Relaxed structures: amorphous Ge30Sb19Sn12Te39

A learned potential made each cell by melting and quenching, and DFT then relaxed it at 0 K.

A cell of the glass, with its volume free (Ge29Sb18Sn12Te38), relaxed in r2SCAN+rVV10:
97
Lattice="14.4629 0 0 0 14.4629 0 0 0 14.4629" pbc="T T T"
Sb 11.143 4.899 0.159
Ge 5.839 2.629 0.469
Sn 9.957 9.689 0.473
Ge 0.745 4.982 0.605
Te 2.818 8.627 0.711
Sn 3.755 0.701 0.9
Sb 10.808 2.159 0.979
Te 8.433 7.152 0.969
Te 10.298 13.192 1.059
Ge 6.469 8.884 1.303
Te 13.852 11.709 1.325
Ge 7.808 14.118 1.459
Te 4.893 4.959 1.588
Te 4.153 12.292 1.573
Ge 14.042 6.818 1.727
Te 0.804 0.922 1.767
Te 8.16 2.3 2.035
Ge 1.195 3.437 2.454
Te 7.92 10.621 2.712
Ge 1.236 8.305 2.764
Te 11.533 9.107 2.989
Sb 4.702 8.038 3.121
Ge 0.603 10.605 3.344
Ge 6.392 12.877 3.256
Ge 3.469 3.727 3.477
Te 4.691 1.408 3.679
Sb 12.279 6.311 3.689
Sb 10.598 12.351 3.825
Sb 2.522 12.334 3.978
Te 13.002 13.789 4.198
Sb 8.955 7.842 4.326
Te 13.909 3.707 4.387
Sn 11.183 1.779 4.574
Sb 4.69 10.431 4.721
Ge 1.894 7.305 4.99
Te 8.833 14.33 5.099
Sb 13.408 10.226 5.433
Te 8.003 5.205 5.549
Te 6.281 7.9 5.608
Sb 3.447 5.113 5.808
Sb 13.849 7.369 5.947
Ge 2.931 9.204 6.321
Te 1.85 1.074 6.385
Ge 10 3.721 6.442
Ge 4.154 2.433 6.696
Te 10.245 8.737 6.72
Sb 1.25 11.242 6.935
Sn 0.909 3.814 7.031
Sn 8.788 11.911 6.991
Sn 13.762 13.745 7.144
Te 12.378 1.811 7.243
Te 4.788 12.655 7.231
Sn 6.612 0.785 7.416
Te 11.506 5.41 8.078
Sn 8.829 6.652 8.225
Te 11.44 12.199 8.215
Sb 4.429 8.507 8.523
Te 8.534 2.915 8.591
Sb 7.158 9.456 8.664
Sn 2.776 13.996 8.959
Te 4.559 1.876 9.385
Sb 13.278 8.618 9.41
Ge 6.024 11.747 9.392
Te 7.952 13.577 9.435
Ge 10.814 1.8 9.455
Ge 0.679 10.539 9.463
Te 2.432 5.834 9.738
Sn 5.346 5.913 9.762
Ge 1.196 3.43 10.193
Ge 11.095 10.11 10.177
Te 13.706 0.336 10.305
Ge 11.554 4.039 10.373
Ge 2.854 9.737 10.354
Ge 11.062 13.9 10.505
Ge 14.434 12.398 11.057
Ge 13.749 4.66 11.341
Te 9.973 7.497 11.252
Ge 7.689 8.822 11.259
Te 4.12 11.956 11.253
Ge 13.895 7.166 11.634
Ge 7.431 1.381 11.767
Sb 9.615 4.686 12.135
Sb 2.086 7.687 12.057
Te 12.316 11.418 12.303
Te 5.746 7.43 12.377
Te 2.34 2.308 12.568
Te 6.162 3.673 12.559
Te 10.05 1.468 12.717
Te 7.894 10.956 12.706
Te 1.713 12.834 12.943
Sb 14.253 1.335 13.555
Te 6.411 14.137 13.635
Ge 13.477 3.937 13.688
Sn 3.065 5.135 13.673
Sn 0.494 10.111 13.658
Ge 5.427 10.067 13.691
Te 12.8 7.956 14.074

A cell of the glass, with its volume free (Ge31Sb20Sn12Te40), relaxed in r2SCAN+rVV10:
103
Lattice="14.8222 0 0 0 14.8222 0 0 0 14.8222" pbc="T T T"
Te 5.82 9.15 0.212
Te 6.567 4.728 0.392
Te 14.574 7.174 0.457
Te 4.661 13.258 0.55
Ge 11.129 9.455 0.802
Sn 14.505 3.681 1.009
Sn 9.736 5.021 1.019
Ge 3.613 7.802 1.13
Te 13.248 11.019 1.324
Te 11.451 14.663 1.476
Te 2.752 4.323 1.672
Te 1.994 10.027 1.672
Sn 2.697 1.24 1.955
Te 12.476 5.242 2.568
Sn 2.082 12.883 2.619
Ge 13.789 14.169 2.834
Te 8.684 11.489 2.945
Sn 8.277 14.753 2.893
Te 8.53 7.197 3.028
Sn 6.377 9.686 3.043
Te 9.058 3.007 3.125
Ge 10.228 9.219 3.099
Te 14.777 1.836 3.192
Ge 1.588 6.629 3.527
Te 5.658 1.332 3.674
Te 4.071 7.665 3.777
Te 4.716 12.164 3.955
Ge 11.431 3.495 4.238
Te 12.379 9.119 4.758
Te 0.81 11.535 5.022
Sn 10.872 12.337 5.037
Te 6.226 5.091 5.226
Te 1.997 4.499 5.327
Te 2.367 0.345 5.524
Ge 7.198 2.593 5.625
Te 13.103 14.267 5.573
Sb 0.371 7.9 5.728
Sb 3.435 10.364 5.818
Te 8.675 14.191 5.844
Sb 14.047 5.293 5.864
Ge 4.986 14.505 5.878
Sn 8.493 6.85 5.963
Ge 11.854 1.776 6.08
Te 10.75 5.014 6.301
Te 6.401 9.495 6.47
Ge 9.445 1.658 7.056
Ge 1.22 13.256 7.101
Ge 4.841 4.837 7.549
Sb 2.654 6.799 7.498
Sn 11.47 8.313 7.476
Te 10.187 11.058 7.728
Te 5.524 1.999 7.809
Sn 2.461 2.159 7.798
Te 3.75 12.362 7.882
Te 13.637 2.285 8.049
Sn 7.271 11.872 8.092
Te 14.067 9.404 8.355
Ge 14.01 4.9 8.525
Ge 5.69 8.658 8.906
Te 6.647 6.184 9.205
Sb 3.089 8.993 9.44
Ge 9.832 1.258 9.619
Sb 1.666 4.986 9.569
Te 9.544 3.933 9.651
Te 1.85 0.118 10.049
Sb 12.195 6.124 10.143
Sb 7.353 0.278 10.226
Sb 10.427 12.433 10.229
Te 13.148 13.22 10.163
Sn 1.902 11.909 10.312
Te 7.307 9.995 10.535
Ge 13.925 8.168 10.638
Ge 9.445 8.275 10.566
Sb 13.781 2.135 11.373
Sb 6.065 2.573 11.444
Ge 1.096 6.917 11.352
Sb 4.779 5.587 11.48
Te 4.559 11.821 11.55
Ge 10.644 10.197 11.738
Ge 3.546 1.137 11.816
Sb 11.316 0.761 11.901
Ge 8.418 3.757 11.959
Sb 3.345 8.099 12.15
Ge 12.961 9.637 12.399
Sb 12.701 4.558 12.518
Ge 13.406 12.183 12.584
Sb 7.58 13.743 12.728
Ge 7.157 5.672 12.837
Ge 4.895 14.059 12.872
Te 8.742 7.71 13.144
Ge 0.322 5.536 13.246
Te 1.044 12.508 13.332
Sb 10.212 2.815 13.676
Sb 2.687 4.21 13.678
Te 14.407 1.143 13.959
Ge 2.24 1.51 13.975
Sb 12.077 7.574 14.023
Sb 9.571 11.066 14.117
Ge 5.692 2.285 14.241
Ge 3.792 10.9 14.233
Ge 0.301 9.998 14.324
Ge 11.78 12.663 14.544
Te 8.063 0.964 14.645

A cell of the glass, with its volume free (Ge29Sb18Sn12Te38), relaxed in r2SCAN+rVV10:
97
Lattice="14.4111 0 0 0 14.4111 0 0 0 14.4111" pbc="T T T"
Sn 6.885 4.513 0.2
Te 11.355 14.218 0.249
Te 10.23 4.914 0.381
Te 9.164 11.474 0.405
Te 2.876 8.351 0.845
Te 7.599 1.478 0.913
Sb 9.445 7.69 0.892
Ge 0.256 8.223 1.091
Te 0.315 1.705 1.155
Ge 0.518 5.804 1.483
Ge 12.229 2.971 1.632
Sb 12.858 11.856 1.842
Ge 3.006 5.729 2.211
Te 5.338 12.234 2.36
Sn 4.516 0.655 2.516
Sn 9.59 14.119 2.599
Ge 0.018 13.989 2.697
Te 6.163 8.713 3.059
Te 14.074 9.606 3.193
Sn 2.918 10.619 3.166
Te 5.98 4.852 3.27
Te 13.203 4.923 3.274
Sn 7.993 11.015 3.394
Sb 9.708 6.584 3.545
Sn 8.352 3.159 3.588
Te 2.723 3.198 3.744
Te 2.263 13.572 3.935
Te 11.222 1.91 4.045
Ge 7.249 6.792 4.546
Te 11.638 12.247 4.455
Te 6.931 0.734 4.57
Te 2.584 7.125 4.556
Te 10.199 9.142 4.637
Ge 13.036 0.07 4.709
Ge 0.273 3.199 5.118
Ge 4.995 9.93 5.231
Ge 4.209 3.648 5.9
Te 7.085 11.534 6.139
Sn 0.689 5.687 6.158
Te 13.026 7.664 6.329
Ge 5.855 7.898 6.506
Ge 6.281 2.31 6.55
Te 8.292 4.045 6.598
Ge 11.033 5.795 6.595
Ge 4.224 6.018 6.687
Te 2.21 11.095 6.755
Sn 8.627 9.182 7.188
Te 14.035 14.354 7.241
Sn 2.817 14.276 7.379
Te 10.244 0.535 7.593
Te 2.336 2.784 7.633
Te 12.484 3.771 7.579
Sb 13.913 11.458 7.848
Ge 2.278 5.976 8.326
Sb 2.745 8.78 8.333
Ge 8.075 13.504 8.634
Te 5.844 0.808 8.655
Ge 10.061 3.052 8.654
Ge 13.809 8.43 8.763
Ge 5.382 8.854 8.83
Te 10.489 10.937 8.78
Te 9.949 6.581 8.992
Te 5.732 5.002 9.087
Sb 6.287 11.25 9.566
Ge 11.505 8.621 9.665
Ge 2.404 13.519 10.022
Te 14.149 6.088 10.081
Sn 11.619 14.106 10.066
Ge 0.611 11.801 10.328
Sb 3.262 4.366 10.415
Ge 5.468 7.191 10.619
Ge 1.84 9.685 10.618
Ge 4.397 12.434 11.052
Te 8.826 14.092 11.285
Te 12.44 2.226 11.444
Te 1.953 1.04 11.736
Sb 7.897 7.539 11.692
Ge 1.102 7.627 11.745
Ge 7.641 10.228 11.656
Sn 5.123 2.221 11.803
Te 7.777 3.63 11.755
Sb 10.019 11.524 12.016
Sn 11.808 5.271 12.177
Sb 3.523 6.484 12.433
Te 11.479 8.46 12.365
Sb 3.739 10.278 12.408
Sb 13.957 11.703 12.864
Sb 5.721 13.779 12.945
Ge 13.673 0.469 13.234
Ge 13.998 8.987 13.205
Sb 9.648 2.119 13.401
Te 0.014 4.661 13.583
Sb 6.468 10.787 14.025
Sb 3.152 14.322 14.144
Te 4.143 3.606 14.188
Sb 6.73 7.651 14.322
Sb 2.065 11.668 14.319

A cell of the glass, with its volume free (Ge31Sb20Sn12Te40), relaxed in r2SCAN+rVV10:
103
Lattice="14.8443 0 0 0 14.8443 0 0 0 14.8443" pbc="T T T"
Te 7.892 4.557 0.234
Te 1.639 7.483 0.344
Sb 3.467 2.378 0.399
Te 12.095 3.133 0.391
Ge 14.519 10.985 0.557
Ge 5.704 7.427 0.668
Te 12.142 7.366 0.653
Sn 8.561 7.49 0.667
Sn 4.32 11.384 0.782
Te 6.096 1.25 1.049
Ge 14.339 8.638 1.375
Te 4.602 5.161 1.457
Ge 11.347 13.043 1.692
Sb 0.956 14.582 1.769
Te 8.826 13.683 2.104
Te 0.272 4.027 2.249
Te 1.511 11.82 2.3
Te 4.602 9.026 2.453
Te 12.685 0.085 2.931
Te 11.416 10.718 2.921
Sn 2.248 6.17 3.046
Sn 8.126 10.976 3.089
Sn 12.852 5.818 3.234
Ge 5.15 0.094 3.342
Te 5.373 12.351 3.431
Ge 2.799 0.716 3.612
Te 9.95 2.927 3.804
Sb 7.143 3.458 3.766
Te 14.543 8.152 3.904
Sb 3.426 3.246 4.215
Sb 8.191 7.412 4.418
Te 10.862 7.927 5.146
Ge 6.237 1.438 5.228
Ge 11.82 11.848 5.262
Te 4.773 6.339 5.4
Ge 12.056 14.36 5.385
Te 14.406 11.678 5.58
Ge 10.198 1.131 5.665
Ge 7.178 5.284 5.71
Te 2.56 14.062 5.867
Te 13.51 4.185 6.114
Te 8.069 14.501 6.117
Te 8.166 11.116 6.262
Te 3.294 10.261 6.368
Ge 7.445 8.646 6.672
Ge 10.658 10.179 6.7
Sb 14.114 0.786 6.822
Ge 3.274 2.955 6.791
Sn 10.842 5.171 6.895
Ge 5.018 8.417 6.976
Te 1.386 6.809 7.098
Sn 4.855 12.585 7.139
Ge 5.579 2.435 7.47
Ge 1.903 1.122 7.629
Te 13.411 8.827 7.737
Ge 14.249 13.092 7.775
Te 10.399 2.313 8.05
Ge 2.773 4.891 8.106
Sb 7.241 4.477 8.276
Ge 13.734 4.033 8.788
Te 8.506 7.76 8.903
Te 11.838 12.693 8.865
Sn 8.445 0.003 9.168
Sb 12.842 1.547 9.305
Sn 11.03 9.613 9.323
Ge 1.858 8.01 9.361
Ge 3.176 12.759 9.396
Sb 5.521 0.655 9.477
Ge 0.807 12.052 9.54
Te 11.96 5.759 9.58
Sb 4.548 8.095 9.569
Sb 4.866 5.28 9.721
Ge 0.039 9.702 9.658
Ge 2.851 0.377 9.76
Ge 1.181 4.164 9.791
Sb 6.49 10.602 10.136
Te 8.68 12.317 10.699
Ge 2.057 2.278 11.257
Te 1.176 6.323 11.327
Ge 12.445 12.758 11.479
Te 4.408 11.938 11.602
Te 10.078 3.622 11.675
Sb 0.212 13.083 11.918
Sb 6.281 1.831 11.996
Sb 13.745 8.964 12.058
Sn 7.58 5.098 12.151
Te 11.285 0.129 12.291
Te 14.473 2.439 12.295
Te 9.01 7.705 12.51
Ge 6.879 9.269 12.474
Sb 4.039 3.519 12.659
Te 11.553 10.733 13.034
Te 4.705 7.974 13.109
Sb 1.035 10.56 13.133
Sn 12.825 5.368 13.307
Sb 5.803 14.244 13.583
Sn 8.72 13.249 13.744
Ge 13.286 0.769 14.116
Sb 9.566 2.414 14.205
Te 2.582 14.671 14.242
Sb 0.715 4.876 14.406
Ge 12.852 12.699 14.527
Te 7.41 10.704 14.61

A cell of the glass, with its volume free (Ge29Sb18Sn12Te38), relaxed in r2SCAN+rVV10:
97
Lattice="14.437 0 0 0 14.437 0 0 0 14.437" pbc="T T T"
Sb 9.919 14.381 0.013
Sb 1.429 12.255 0.444
Sn 9.254 11.07 0.513
Ge 7.381 0.673 0.634
Ge 6.048 12.957 0.563
Te 10.523 2.789 0.696
Te 12.769 6.434 0.95
Sn 13.875 3.685 1.018
Ge 3.309 1.274 1.141
Te 0.537 0.543 1.23
Te 6.717 4.88 1.449
Te 2.24 4.587 1.48
Sn 0.445 8.456 1.543
Te 7.218 9.116 1.523
Te 12.983 10.823 1.631
Ge 5.269 2.874 2.474
Ge 5.95 11.318 2.512
Sb 10.801 8.352 2.712
Ge 2.286 12.135 2.99
Te 4.161 7.883 3.143
Te 11.082 13.96 3.075
Te 7.443 1.26 3.231
Ge 10.05 1.969 3.237
Te 4.074 14.031 3.224
Te 9.641 5.956 3.846
Ge 3.933 10.41 3.774
Ge 13.927 0.74 3.869
Sn 2.11 5.812 4.114
Te 13.58 4.52 4.2
Ge 13.468 10.951 4.211
Ge 9.416 10.13 4.288
Sb 7.713 12.325 4.27
Ge 0.469 12.889 4.47
Te 0.409 8.721 4.555
Sn 6.311 6.242 4.654
Te 4.306 3.935 4.811
Sb 12.106 7.09 4.977
Ge 10.868 3.496 5.154
Te 1.766 1.564 5.489
Sn 10.058 13.715 5.804
Te 11.41 10.998 5.904
Te 8.002 8.721 6.035
Te 8.18 3.378 6.116
Ge 4.264 10.804 6.216
Ge 6.703 10.989 6.356
Te 5.689 0.291 6.497
Te 12.029 1.251 6.59
Ge 1.442 13.636 6.582
Sb 14.354 3.527 6.942
Ge 3.785 13.029 7.155
Te 5.672 6.304 7.549
Ge 5.509 3.434 7.625
Sb 1.963 5.613 7.576
Sn 10.475 7.178 7.65
Ge 8.175 5.413 8.028
Sb 3.418 9.006 8.01
Sn 9.966 2.445 8.428
Te 11.997 4.773 8.438
Sb 0.623 9.734 8.514
Ge 7.33 0.113 8.623
Te 7.637 11.836 8.634
Ge 0.075 13.713 8.624
Sb 12.01 12.793 9.129
Te 3.086 3.586 9.185
Te 11.653 9.259 9.381
Sb 14.397 1.786 9.508
Sb 0.273 7.017 9.519
Ge 3.917 12.743 9.599
Te 7.277 3.723 9.961
Te 7.905 8.173 10.067
Sb 4.788 10.264 10.222
Ge 1.626 12.994 10.4
Te 5.355 0.261 10.492
Sb 11.728 0.998 10.586
Ge 4.932 5.144 10.68
Ge 9.607 10.111 10.937
Ge 0.689 10.832 10.998
Te 10.451 5.528 11.623
Te 2.225 6.953 11.649
Sb 12.662 11.658 11.732
Te 8.998 0.193 11.8
Sb 1.3 0.765 11.848
Ge 2.664 9.548 11.775
Ge 11.569 3.185 12.423
Te 14.124 4.011 12.379
Sn 13.065 6.806 12.369
Sb 6.873 7.064 12.392
Te 4.476 3.392 12.754
Te 7.194 11.714 12.825
Sb 13.146 14.333 12.879
Te 10.515 9.043 13.327
Sn 7.387 3.076 13.507
Ge 6.068 9.381 13.539
Te 3.802 13.594 13.751
Sn 9.254 6.482 14.128
Sn 4.323 5.883 14.286
Te 3.507 9.638 14.288

A cell of the glass, with its volume free (Ge31Sb20Sn12Te40), relaxed in r2SCAN+rVV10:
103
Lattice="14.6928 0 0 0 14.6928 0 0 0 14.6928" pbc="T T T"
Ge 8.504 6.943 0.024
Sb 11.326 10.759 0.147
Ge 3.636 13.224 0.286
Ge 1.12 13.25 0.582
Ge 2.747 4.068 1
Sn 8.436 2.804 1.1
Te 10.899 7.314 1.159
Ge 4.527 11.071 1.155
Sn 5.943 7.202 1.422
Te 7.303 13.637 1.45
Sb 5.171 2.586 1.475
Te 0.141 4.351 1.64
Ge 0.081 11.388 2.011
Te 2.374 9.791 2.09
Te 12.407 13.974 2.238
Te 11.116 3.564 2.337
Ge 13.419 1.888 2.411
Te 8.382 9.582 2.434
Sb 4.551 14.679 2.392
Te 1.503 0.469 2.509
Ge 10.426 11.397 2.623
Sn 0.548 7.036 2.742
Te 7.581 5.093 2.82
Ge 8.844 0.617 2.964
Sb 6.363 11.441 3.159
Te 3.348 5.929 3.473
Sn 10.282 6.082 3.863
Ge 0.773 12.959 3.902
Te 12.308 10.094 3.992
Ge 10.392 13.577 3.954
Ge 5.662 3.557 4.182
Sn 1.389 3.995 4.813
Te 13.431 5.831 4.882
Te 3.095 12.161 4.964
Te 7.467 1.61 5.073
Te 5.894 8.89 5.123
Te 13.568 1.923 5.168
Ge 10.313 2.081 5.46
Te 3.525 1.64 5.593
Ge 13.89 14.007 5.582
Ge 7.773 6.957 5.756
Te 1.01 9.043 5.887
Te 10.382 9.248 5.881
Ge 11.587 13.161 6.136
Te 7.562 12.674 6.247
Sn 3.655 7.131 6.28
Te 5.982 5.186 6.627
Te 10.118 4.508 6.796
Ge 13.719 7.597 6.847
Sn 5.482 10.622 7.409
Ge 2.352 12.385 7.425
Te 1.866 4.988 7.601
Ge 0.546 14.007 7.634
Te 10.596 0.494 7.665
Sb 5.53 1.874 7.678
Ge 12.276 9.415 7.829
Sn 9.852 11.554 7.771
Sb 1.628 1.768 7.991
Ge 1.715 10.114 8.216
Sb 12.756 3.708 8.321
Ge 8.433 7.547 8.333
Sb 6.884 14.15 8.518
Ge 14.308 5.952 8.589
Sn 8.51 3.481 9.034
Sb 4.22 13.156 9.136
Te 3.668 8.687 9.166
Te 7.54 9.862 9.281
Te 11.01 7.621 9.402
Sb 13.7 13.085 9.579
Sb 3.676 1.276 9.946
Sb 14.53 10.282 10.129
Te 7.555 5.956 10.19
Te 14.519 2.235 10.339
Te 4.003 4.457 10.511
Te 11.06 3.853 10.6
Sn 11.65 0.947 10.914
Sb 0.307 7.154 10.884
Sb 11.143 11.743 11.083
Sb 4.416 11.159 11.285
Sb 8.393 12.58 11.436
Sb 1.048 14.021 11.369
Ge 11.291 8.922 11.809
Ge 1.969 5.285 11.925
Te 8.803 0.637 12.133
Sb 1.657 11.224 12.238
Te 8.68 8.579 12.514
Ge 12.846 6.876 12.629
Ge 0.305 3.629 12.65
Sn 5.056 2.788 12.75
Te 5.054 13.592 12.856
Te 9.138 4.628 13.434
Ge 11.943 12.86 13.413
Ge 14.165 14.033 13.531
Te 5.45 5.734 13.579
Te 2.318 2.108 13.72
Te 12.835 1.692 13.763
Te 5.363 9.571 13.908
Sn 2.229 8.688 14.028
Sb 8.533 11.049 14.012
Ge 2.908 6.049 14.113
Te 14.098 8.252 14.533
Sb 10.508 0.151 14.581
Ge 11.649 5.002 14.552
